Relaxed structures: Fm-3m YN(100) on Pca21 ZrO2(100)

2 cells of YN(100) on 1 of ZrO2(100), with [010] along [010]; the film is strained by +4.1% and +3.6% in the plane and −1.5% along its normal. The learned potential PET-MAD placed the film on the substrate, for up to three pairs of terminations. DFT then relaxed up to 6 Å on each side of the interface, with the rest of the substrate held and the rest of the film rigid, and the same atoms of each slab alone.

The interface (20 N, 28 O, 20 Y and 14 Zr atoms), relaxed in r2SCAN+rVV10:
82
Lattice="5.0641 0 0 0 5.0854 0 0 0 56" pbc="T T F"
O 0.026 3.837 7.391
O 2.509 1.144 7.573
Zr 1.216 2.555 8.34
Zr 3.831 5.036 8.496
O 2.74 3.485 9.195
O 0.097 1.267 9.452
O 0.111 3.8 9.989
O 2.765 0.863 10.318
Zr 3.851 2.543 10.937
Zr 1.19 5.065 11.225
O 2.205 3.311 11.82
O 4.886 1.264 12.238
O 4.88 3.803 12.56
O 2.175 0.709 13.031
Zr 1.179 2.551 13.567
Zr 3.885 0.008 13.891
O 2.889 3.252 14.427
O 0.195 1.272 14.955
O 0.195 3.814 15.139
O 2.889 0.709 15.667
Zr 3.885 2.551 16.203
Zr 1.179 0.008 16.527
O 2.175 3.252 17.063
O 4.869 1.272 17.591
O 4.869 3.814 17.775
O 2.175 0.709 18.303
Zr 1.179 2.551 18.839
Zr 3.885 0.008 19.163
O 2.889 3.252 19.699
O 0.191 1.262 20.178
O 0.176 3.818 20.498
O 2.877 0.748 20.934
Zr 3.867 2.529 21.488
Zr 1.191 0.025 21.823
O 2.255 3.343 22.375
O 4.997 1.384 22.761
O 5.028 3.946 23.334
O 2.32 0.834 23.569
Zr 1.257 2.535 24.164
Zr 3.82 0.034 24.565
O 2.972 3.274 24.975
O 0.285 1.135 25.258
N 3.44 0.264 26.942
Y 3.648 2.75 27.034
Y 1.094 0.202 27.099
N 0.913 3.014 27.139
Y 3.586 0.247 29.422
N 1.003 0.321 29.432
Y 1.054 2.789 29.416
N 3.531 2.811 29.418
Y 1.026 0.274 31.816
N 3.558 0.274 31.816
N 1.026 2.816 31.816
Y 3.558 2.816 31.816
N 1.026 0.274 34.222
Y 3.558 0.274 34.222
Y 1.026 2.816 34.222
N 3.558 2.816 34.222
Y 1.026 0.274 36.628
N 3.558 0.274 36.628
N 1.026 2.816 36.628
Y 3.558 2.816 36.628
N 1.026 0.274 39.034
Y 3.558 0.274 39.034
Y 1.026 2.816 39.034
N 3.558 2.816 39.034
Y 1.026 0.274 41.44
N 3.558 0.274 41.44
N 1.026 2.816 41.44
Y 3.558 2.816 41.44
N 1.026 0.274 43.846
Y 3.558 0.274 43.846
Y 1.026 2.816 43.846
N 3.558 2.816 43.846
Y 1.031 0.274 46.261
N 3.552 0.272 46.277
N 1.02 2.814 46.277
Y 3.563 2.817 46.261
N 1.021 0.27 48.564
Y 3.558 0.269 48.587
Y 1.026 2.812 48.587
N 3.553 2.812 48.564

The strained slab of Fm-3m YN(100) alone (20 N and 20 Y atoms), relaxed in r2SCAN+rVV10:
40
Lattice="5.0641 0 0 0 5.0854 0 0 0 34.56" pbc="T T F"
Y 1.03 0.285 6.532
Y 3.563 2.826 6.531
N 3.544 0.304 6.564
N 1.012 2.844 6.564
N 1.024 0.292 8.839
N 3.556 2.835 8.839
Y 3.559 0.288 8.859
Y 1.027 2.831 8.859
Y 1.025 0.291 11.265
N 3.557 0.291 11.265
N 1.025 2.834 11.265
Y 3.557 2.834 11.265
N 1.025 0.291 13.671
Y 3.557 0.291 13.671
Y 1.025 2.834 13.671
N 3.557 2.834 13.671
Y 1.025 0.291 16.077
N 3.557 0.291 16.077
N 1.025 2.834 16.077
Y 3.557 2.834 16.077
N 1.025 0.291 18.483
Y 3.557 0.291 18.483
Y 1.025 2.834 18.483
N 3.557 2.834 18.483
Y 1.025 0.291 20.89
N 3.557 0.291 20.89
N 1.025 2.834 20.89
Y 3.557 2.834 20.89
N 1.025 0.291 23.296
Y 3.557 0.291 23.296
Y 1.025 2.834 23.296
N 3.557 2.834 23.296
Y 1.03 0.292 25.711
N 3.552 0.289 25.727
N 1.019 2.832 25.727
Y 3.562 2.834 25.711
N 1.02 0.287 28.013
Y 3.558 0.287 28.036
Y 1.026 2.829 28.036
N 3.552 2.83 28.013
